Relaxed structures: amorphous Zn52Sn32Ge16 oxide

A learned potential made each cell by melting and quenching, and DFT then relaxed it at 0 K.

A cell of the glass, with its volume free (Ge6O59Sn13Zn21), relaxed in r2SCAN+rVV10:
99
Lattice="10.7116 0 0 0 10.7116 0 0 0 10.7116" pbc="T T T"
Zn 2.917 2.319 0.546
O 6.137 9.413 0.512
Sn 10.461 3.344 0.714
O 8.681 9.977 0.669
O 6.845 4.112 1.024
O 1.881 7.643 1.017
Sn 0.331 6.352 1.105
O 1.297 4.625 1.223
Zn 4.296 9.915 1.211
Zn 10.463 0.184 1.345
O 4.049 1.028 1.527
O 9.43 5.054 1.487
O 6.813 0.967 1.59
O 9.765 7.795 1.579
O 9.635 1.905 1.74
O 4 4.882 1.758
Ge 7.395 10.025 1.838
Ge 5.665 4.585 2.229
Zn 7.76 2.497 2.341
O 2.339 2.714 2.466
O 4.013 8.576 2.582
Sn 2.067 8.297 2.905
O 6.369 6.042 3.009
O 0.645 9.776 2.959
O 6.675 8.844 3.076
O 5.661 3.09 3.179
Sn 2.255 4.61 3.163
Zn 8.365 5.6 3.199
O 1.14 6.487 3.184
Sn 3.993 1.946 3.328
Zn 9.63 8.679 3.294
O 8.479 10.327 3.407
O 8.379 3.693 3.801
Sn 5.198 7.561 3.888
O 3.682 6.167 4.03
O 9.051 7.106 4.334
O 6.14 0.809 4.376
O 0.535 4.335 4.432
O 3.196 0.602 4.489
Zn 1.356 0.142 4.604
O 3.377 3.646 4.629
Ge 7.011 10.004 4.558
O 10.64 1.413 4.794
Zn 0.014 6.135 4.803
O 2.386 8.701 4.832
Sn 9.767 3.129 5.113
O 5.515 9.176 5.24
Zn 6.551 2.397 5.419
Sn 4.407 5.067 5.614
O 6.214 4.245 5.687
Zn 4.438 0.143 5.849
O 5.542 6.754 5.821
Zn 9.562 0.282 5.925
O 8.079 9.626 6.008
O 8.31 1.847 6.201
Zn 8.872 7.755 6.353
O 0.513 9.968 6.428
O 0.074 7.002 6.516
Sn 1.684 8.212 6.58
O 5.068 1.786 6.679
O 2.825 6.475 6.743
O 9.295 4.11 6.863
Zn 7.32 5.146 6.895
Zn 5.282 8.215 7.013
O 3.815 9.571 7.275
O 3.959 4.361 7.494
O 8.274 6.521 7.662
O 1.06 4.311 7.862
Ge 2.492 5.274 8.006
Zn 7.67 10.08 8.016
O 10.299 1.452 8.069
Zn 10.073 5.68 8.068
Sn 8.579 2.6 8.186
O 2.176 0.773 8.429
Sn 5.045 2.787 8.366
O 6.832 3.705 8.425
O 1.578 8.623 8.493
O 6.278 8.815 8.534
O 9.361 9.206 8.465
Sn 0.419 10.341 8.524
Zn 1.17 2.548 8.601
Ge 3.604 10.496 8.781
O 7.579 1.028 8.944
O 4.861 0.927 9.272
O 2.501 5.932 9.595
O 9.287 3.781 9.775
O 10.403 6.638 9.882
O 4.006 3.377 9.969
Zn 2.637 7.829 9.966
Ge 6.203 7.983 10.094
O 4.874 6.919 10.171
O 3.552 9.497 10.191
Sn 9.481 8.414 10.34
Zn 6.412 0.81 10.447
O 1.116 2.228 10.511
O 7.735 7.194 10.465
O 0.321 9.883 10.484
Zn 4.038 5.219 10.565
Zn 8.064 5.207 10.636

A cell of the glass, with its volume free (Ge7O61Sn13Zn21), relaxed in r2SCAN+rVV10:
102
Lattice="10.7984 0 0 0 10.7984 0 0 0 10.7984" pbc="T T T"
O 2.222 4.311 0.03
O 8.313 2.325 0.288
O 5.998 0.566 0.389
Sn 6.308 2.623 0.397
Zn 9.572 6.442 0.456
Zn 1.29 7.81 0.5
Zn 3.403 5.654 0.617
O 8.522 10.186 0.559
O 3.536 10.032 0.667
O 4.281 2.268 0.897
Sn 0.67 4.222 1.322
Sn 6.499 7.34 1.348
O 5.002 5.971 1.475
O 10.609 2.321 1.721
O 0.866 6.251 1.762
O 6.951 3.787 1.864
O 8.716 7.49 1.968
O 0.697 8.933 1.98
Zn 9.585 9.354 1.987
O 2.019 0.657 2.292
Sn 8.734 2.823 2.333
Zn 6.257 10.771 2.278
Ge 3.146 10.07 2.4
O 9.603 4.649 2.484
O 6.192 8.912 2.507
O 2.084 3.783 2.74
Sn 3.312 2.193 2.846
Zn 5.61 4.827 2.914
O 3.13 8.422 2.924
O 7.514 1.264 2.99
O 4.417 0.353 3.132
Zn 0.411 1.241 3.303
O 6.751 6.408 3.33
Sn 1.156 7.555 3.394
O 4.842 3.235 3.588
Sn 8.767 6.11 3.555
O 9.985 10.493 3.688
O 9.554 2.338 4.291
O 2.35 6.208 4.26
Zn 6.488 8.208 4.278
O 10.203 7.165 4.423
O 1.98 1.94 4.561
Zn 3.681 7.43 4.647
Sn 8.451 0.673 4.701
Zn 1.861 4.382 4.681
O 8.269 4.82 4.992
O 7.296 9.843 5.044
O 1.539 8.695 5.13
Zn 5.477 2.565 5.205
O 4.875 8.66 5.445
Zn 0.168 9.96 5.469
Zn 9.695 3.655 5.744
O 3.387 3.651 5.88
O 0.43 4.71 5.921
O 6.948 1.5 5.977
Zn 5.464 10.517 5.965
O 4.711 6.193 6.052
O 7.196 7.442 6.142
O 4.32 1.222 6.179
Ge 2.637 1.779 6.197
Zn 0.146 6.562 6.261
O 9.391 10.767 6.363
O 1.731 0.144 6.637
Zn 7.514 5.471 6.601
O 6.034 3.912 6.752
Ge 4.401 4.673 6.894
Zn 2.44 8.949 6.871
Sn 8.216 9.146 6.871
Ge 5.439 7.707 6.989
O 10.013 8.274 7.07
O 8.883 3.135 7.527
O 6.246 9.467 7.521
O 1.827 2.429 7.648
Sn 7.1 2.368 7.795
O 1.239 7.206 7.755
O 3.889 8.076 7.843
O 8.633 5.729 8.216
O 6.01 6.559 8.305
O 3.634 4.809 8.451
Sn 1.194 0.658 8.596
Zn 2.742 6.496 8.643
Ge 0.194 8.502 8.634
O 7.719 0.663 8.832
O 8.054 8.528 8.938
O 1.809 9.465 8.86
O 10.302 10.261 8.922
Zn 9.693 3.98 9.03
Ge 7.561 6.798 9.098
O 4.674 10.647 9.186
O 5.929 2.949 9.298
Zn 2.561 3.326 9.257
O 10.687 1.982 9.495
Sn 6.59 9.959 9.637
Zn 3.828 8.789 9.773
O 2.585 1.407 9.905
O 10.534 7.748 10.134
Sn 9.307 0.767 10.202
O 2.876 7.233 10.434
O 5.781 8.394 10.535
Ge 4.056 0.729 10.625
O 10.225 4.742 10.617
O 7.575 6.258 10.761

A cell of the glass, with its volume free (Ge6O59Sn13Zn21), relaxed in r2SCAN+rVV10:
99
Lattice="10.7102 0 0 0 10.7102 0 0 0 10.7102" pbc="T T T"
O 4.693 2.926 0.194
Sn 1.946 5.457 0.335
Zn 6.8 7.45 0.261
O 5.098 8.456 0.275
O 2.419 9.343 0.31
O 3.991 5.886 0.431
Sn 8.964 4.768 0.71
Sn 9.454 9.411 0.838
O 7.072 2.87 0.912
Sn 4.236 10.112 1.039
Zn 0.851 2.43 1.144
Zn 8.476 1.532 1.18
O 7.165 5.65 1.192
O 9.641 3.082 1.536
O 8.092 8.148 1.466
O 6.009 0.198 1.563
O 1.482 4.195 1.741
O 1.704 6.868 1.826
Ge 1.886 8.583 1.814
O 3.619 1.149 2.029
Sn 5.385 2.184 1.97
Zn 5.077 5.722 2.017
O 9.637 5.907 2.231
O 0.306 9.291 2.159
O 8.767 10.705 2.428
O 3.35 9.104 2.692
O 4.821 3.938 2.866
O 0.685 1.634 2.965
Sn 7.923 6.585 2.965
Zn 0.676 5.779 3.127
O 5.974 6.977 3.229
Zn 6.987 10.553 3.242
Zn 10.459 0.054 3.406
Zn 2.467 1.385 3.538
Zn 10.276 3.164 3.522
O 6.557 1.862 3.573
O 7.824 4.852 4.149
O 3.423 5.608 4.276
Ge 4.16 4.035 4.516
O 0.152 4.64 4.549
O 0.938 7.362 4.527
Zn 4.045 9.685 4.457
O 8.743 7.523 4.626
O 6.009 9.646 4.681
O 9.127 2.189 4.841
O 3.191 2.63 4.888
O 2.603 0.05 5.01
Sn 7.28 3.115 4.995
Zn 5.606 7.619 5.002
O 10.524 10.14 5.214
O 5.463 4.006 5.705
Sn 2.397 6.584 5.661
O 3.698 8.092 5.696
Sn 10.251 8.247 5.742
Zn 8.255 5.955 5.791
Zn 6.769 10.519 6.245
Sn 9.844 1.058 6.345
O 6.923 1.706 6.337
O 0.827 2.11 6.293
Zn 0.552 4.017 6.252
O 6.641 6.925 6.433
Sn 2.642 1.301 6.564
O 2.238 4.86 6.697
O 7.891 4.324 6.837
O 4.516 0.41 7.062
O 1.135 7.675 7.087
Zn 2.585 9.104 7.061
O 8.688 10.342 7.072
Zn 5.512 2.382 7.408
O 9.271 7.484 7.451
Zn 6.08 5.513 7.608
O 3.516 2.69 7.786
O 10.386 4.931 7.814
O 1.705 10.635 7.78
O 4.075 6.003 7.921
Zn 7.359 8.037 7.888
O 9.385 2.15 8.045
Ge 9.015 3.858 8.121
Ge 3.25 4.442 8.133
O 6.555 9.781 8.258
O 3.939 8.78 8.426
Ge 4.894 10.269 8.571
O 5.514 4.042 8.685
Zn 8.106 0.535 8.782
Sn 0.108 6.969 8.816
O 6.54 1.644 9.072
O 6.321 6.923 9.197
O 2.347 4.083 9.583
O 8.127 4.116 9.643
O 2.044 6.843 9.55
Sn 4.23 7.199 9.61
Zn 1.239 10.352 9.679
O 4.212 0.384 9.94
O 10.521 8.725 9.912
Ge 6.269 3.096 10.008
Zn 3.098 2.162 10.073
O 1.401 1.397 10.412
O 10.487 5.696 10.386
O 8.978 0.284 10.475

A cell of the glass, with its volume free (Ge7O61Sn13Zn21), relaxed in r2SCAN+rVV10:
102
Lattice="10.9079 0 0 0 10.9079 0 0 0 10.9079" pbc="T T T"
O 2.598 2.64 0.434
Zn 6.844 4.404 0.45
Zn 1.365 5.775 0.467
O 2.046 7.707 0.53
Ge 2.903 0.921 0.698
O 3.394 5.607 0.679
Zn 10.05 3.065 1.052
O 5.585 7.039 1.056
Zn 0.689 9.069 1.13
O 4.04 9.145 1.203
Ge 3.819 7.347 1.287
O 9.825 10.437 1.35
O 1.522 0.189 1.433
Zn 3.838 3.84 1.42
O 10.863 4.858 1.411
O 4.4 0.981 1.627
O 5.737 3.811 1.91
O 7.972 5.352 1.895
Sn 7.415 7.463 1.881
Ge 9.636 5.688 2.331
O 9.523 7.463 2.341
O 7.048 9.368 2.367
Sn 5.214 10.232 2.401
O 10.33 2.228 2.764
Sn 0.033 0.314 2.855
O 3.402 7.086 3.008
O 0.68 9.261 3.033
Zn 5.294 2.321 3.174
O 3.549 3.332 3.314
Zn 6.373 4.877 3.518
O 6.169 0.661 3.616
O 6.778 6.822 3.643
Zn 2.402 8.663 3.74
Zn 3.134 5.274 3.849
Zn 1.772 2.934 3.976
Zn 9.25 3.126 4.028
O 1.292 4.808 4.006
O 9.686 5.086 4.011
O 4.345 9.348 3.984
O 1.562 1.004 4.089
Zn 10.264 8.468 4.153
O 7.353 3.335 4.323
Zn 7.454 10.25 4.267
O 9.512 10.511 4.419
Sn 5.225 7.659 4.598
O 4.828 5.596 4.684
O 1.213 7.233 4.875
Ge 0.159 5.837 4.996
O 9.611 7.247 5.429
O 6.775 8.781 5.446
O 1.92 9.555 5.427
Ge 2.008 0.335 5.69
O 9.42 2.31 5.847
O 1.928 3.001 5.984
Sn 7.235 2.559 6.143
O 5.341 3.036 6.139
O 4.16 7.588 6.344
Sn 9.633 0.276 6.379
O 3.52 0.816 6.519
Zn 2.153 7.946 6.482
O 7.505 0.62 6.616
O 0.088 5.088 6.578
Zn 4.949 5.656 6.613
Sn 8.037 7.661 6.602
O 0.641 0.744 6.703
O 6.865 6.028 6.684
Zn 0.173 3.017 6.758
Sn 3.589 2.941 6.975
O 8.882 9.459 7.163
O 3.776 4.759 7.753
Zn 4.807 8.68 7.795
O 7.692 3.334 7.933
O 2.875 9.641 7.969
O 1.363 7.361 8.145
O 9.027 6.64 8.26
O 6.709 8.395 8.333
O 9.725 0.803 8.358
Zn 7.155 5.14 8.354
Sn 7.367 10.364 8.433
O 5.315 10.674 8.384
Ge 3.614 0.312 8.45
Sn 0.219 5.7 8.487
O 10.579 3.631 8.591
O 3.09 2.035 8.707
Sn 8.968 2.499 9.242
O 4.033 7.555 9.431
O 1.709 4.899 9.617
Zn 3.782 5.455 9.558
Sn 2.241 8.584 9.563
Zn 1.414 2.93 9.775
O 5.927 5.233 9.789
Ge 9.159 7.573 9.8
O 8.811 9.29 9.765
O 7.845 0.782 9.921
Zn 5.971 7.236 9.989
O 0.549 9.517 10.108
O 3.11 10.794 10.164
O 10.612 6.708 10.252
Sn 9.961 10.858 10.317
O 10.671 1.858 10.532
O 8.51 3.555 10.83
O 7.821 7.139 10.816

A cell of the glass, with its volume free (Ge6O59Sn13Zn21), relaxed in r2SCAN+rVV10:
99
Lattice="10.7724 0 0 0 10.7724 0 0 0 10.7724" pbc="T T T"
O 1.56 0.49 0.22
O 4.569 5.359 0.246
Zn 0.418 2.298 0.288
O 7.342 3.367 0.338
Zn 10.764 10.181 0.294
O 2.325 3.216 0.502
O 9.469 1.07 0.787
O 4.93 2.59 0.839
O 9.071 5.479 0.839
Sn 1.748 7.599 0.821
Sn 3.243 1.47 0.863
Zn 4.725 9.167 0.893
Zn 6.437 1.655 1.429
Ge 7.821 4.516 1.588
Sn 1.6 4.615 1.695
Zn 9.071 7.208 1.726
O 8.029 8.963 1.685
O 6.604 5.78 1.82
O 4.316 0.012 1.891
O 0.012 3.412 1.896
Ge 4.772 6.078 1.865
O 2.864 6.205 2.112
O 0.191 7.388 2.157
O 5.095 7.811 2.224
O 10.734 9.996 2.198
O 2.252 8.814 2.615
Sn 8.912 10.638 2.625
O 2.308 1.509 2.799
O 7.201 0.829 2.938
O 7.828 3.899 3.229
Zn 6.725 8.216 3.15
Ge 0.597 8.78 3.409
Sn 2.949 10.533 3.438
Zn 0.643 2.344 3.479
O 4.826 5.316 3.554
O 8.157 6.878 3.595
O 1.875 4.099 3.721
O 9.761 1.274 3.937
Zn 6.764 5.331 4.107
O 9.454 9.393 4.278
Zn 6.002 0.298 4.437
Zn 8.159 2.417 4.388
O 1.272 10.138 4.606
Sn 3.253 5.034 4.76
O 6.754 9.229 4.83
O 4.261 10.385 4.843
O 0.446 7.732 4.856
Sn 9.243 7.443 5.127
O 6.42 1.953 5.373
Sn 10.316 0.015 5.675
O 9.959 5.649 5.737
O 2.277 6.382 5.826
O 7.056 5.803 5.955
O 0.392 1.662 6.247
O 4.607 4.62 6.158
O 8.704 2.951 6.31
O 8.386 10.74 6.441
Ge 0.759 5.741 6.606
Zn 1.722 8.434 6.638
Ge 7.044 9.232 6.583
Zn 3.887 10.696 6.716
Zn 8.415 4.831 6.817
O 3.277 1.667 6.913
O 8.554 8.154 6.887
O 1.235 4.137 7
Sn 7.353 1.598 7.117
Zn 4.596 2.956 7.11
O 0.17 9.62 7.225
O 5.87 8.032 7.271
Sn 5.593 6.028 7.353
O 6.099 10.609 7.387
Sn 10.456 2.909 7.62
O 0.607 7.057 7.763
O 3.025 9.338 7.776
O 9.579 4.601 8.323
O 3.94 6.48 8.345
O 6.024 2.361 8.428
O 8.786 1.805 8.643
Zn 2.564 2.134 8.637
Sn 10.027 8.401 8.552
O 6.644 5.116 8.845
Zn 4.396 8.28 8.812
O 3.839 3.717 8.94
O 0.721 2.275 9.163
Zn 5.51 0.259 9.286
Zn 2.344 10.026 9.539
Zn 2.99 5.344 9.613
O 3.728 0.769 9.733
Zn 8.595 5.48 9.673
O 8.701 7.411 9.658
O 9.079 9.972 9.657
Sn 5.556 3.77 10.023
O 5.73 9.106 10.002
Ge 8.543 0.849 10.066
O 0.646 8.65 10.087
Zn 7.531 8.758 10.457
O 6.918 0.627 10.599
O 3.213 8.488 10.625
O 1.429 5.782 10.74

A cell of the glass, with its volume free (Ge7O61Sn13Zn21), relaxed in r2SCAN+rVV10:
102
Lattice="10.8588 0 0 0 10.8588 0 0 0 10.8588" pbc="T T T"
O 7.184 1.959 0.036
Zn 5.358 2.861 0.079
Zn 6.374 6.005 0.142
O 10.378 3.08 0.215
Zn 2.894 5.524 0.343
O 2.2 7.476 0.291
O 5.068 9.019 0.392
O 7.896 10.207 0.644
O 4.323 1.362 0.711
Sn 8.325 3.456 0.826
Zn 7.006 8.549 0.848
Zn 0.313 6.66 0.933
O 6.356 4.254 1.013
Ge 1.009 3.476 1.115
O 4.399 6.234 1.194
O 2.906 10.067 1.485
Sn 3.764 8.111 1.662
O 10.673 10.308 1.704
O 1.085 5.033 1.941
O 6.759 7.016 1.956
O 8.957 4.812 2.121
Sn 8.852 0.15 2.188
O 1.52 2.214 2.228
Sn 3.05 1.009 2.255
O 8.764 2.097 2.339
Zn 5.634 5.427 2.54
O 10.239 7.252 2.518
Zn 0.565 8.882 2.805
Zn 8.354 6.608 2.909
O 2.236 7.834 2.871
O 6.75 10.684 3.148
O 4.769 8.484 3.549
O 4.352 1.652 3.624
Zn 0.114 5.648 3.571
O 6.691 3.193 3.801
Zn 8.648 3.649 3.783
O 9.32 10.499 4.028
O 4.598 5.052 4.073
Ge 6.222 9.257 4.202
Sn 6.325 1.355 4.441
O 2.278 0.35 4.501
O 7.494 5.516 4.526
O 7.588 8.246 4.485
Zn 3.065 7.873 4.568
O 10.267 4.186 4.695
O 0.587 9.011 4.79
O 1.789 6.319 5.004
Zn 9.405 8.719 5.098
Zn 3.103 4.999 5.246
Sn 6.005 4.399 5.336
O 10.002 6.85 5.329
Sn 3.36 1.771 5.394
Ge 9.36 0.606 5.525
O 10.851 1.477 5.541
O 8.007 1.689 5.482
O 2.2 3.323 5.532
O 5.642 10.467 5.485
Ge 1.568 10.059 5.739
O 5.23 2.488 5.955
O 3.108 9.129 6.017
Zn 8.364 6.086 6.085
Sn 0.245 3.301 6.28
Ge 0.593 6.61 6.278
O 9.232 10.06 6.553
O 4.514 5.148 6.675
O 7.189 4.493 7.008
O 3.611 0.854 7.187
O 0.504 5.119 7.199
O 5.662 8.231 7.161
Sn 4.504 9.792 7.333
O 1.01 10.58 7.288
O 1.058 7.853 7.356
O 9.559 3.026 7.64
O 8.591 6.913 7.756
Zn 5.201 1.983 7.985
O 1.197 2.769 8.118
Ge 7.958 3.446 8.167
Zn 10.062 9.81 8.247
Zn 1.949 1.01 8.34
O 7.159 1.879 8.256
Ge 4.51 5.204 8.427
Sn 7.006 7.805 8.533
O 7.799 9.614 8.72
O 2.931 5.87 8.948
O 3.297 9.143 8.937
O 5.306 0.12 9.021
Zn 1.361 4.576 8.986
O 4.78 3.564 9.09
O 5.712 6.247 9.15
Sn 1.701 7.784 9.228
Zn 10.503 2.304 9.256
Zn 9.284 6.176 9.452
O 9.701 0.598 9.576
Sn 7.644 0.418 9.717
O 8.292 4.334 9.694
O 0.152 8.951 9.682
O 0.287 6.123 9.883
O 2.055 0.538 10.166
O 7.797 7.264 10.327
Sn 3.875 10.507 10.456
O 2.187 3.82 10.7
Zn 0.384 10.526 10.767
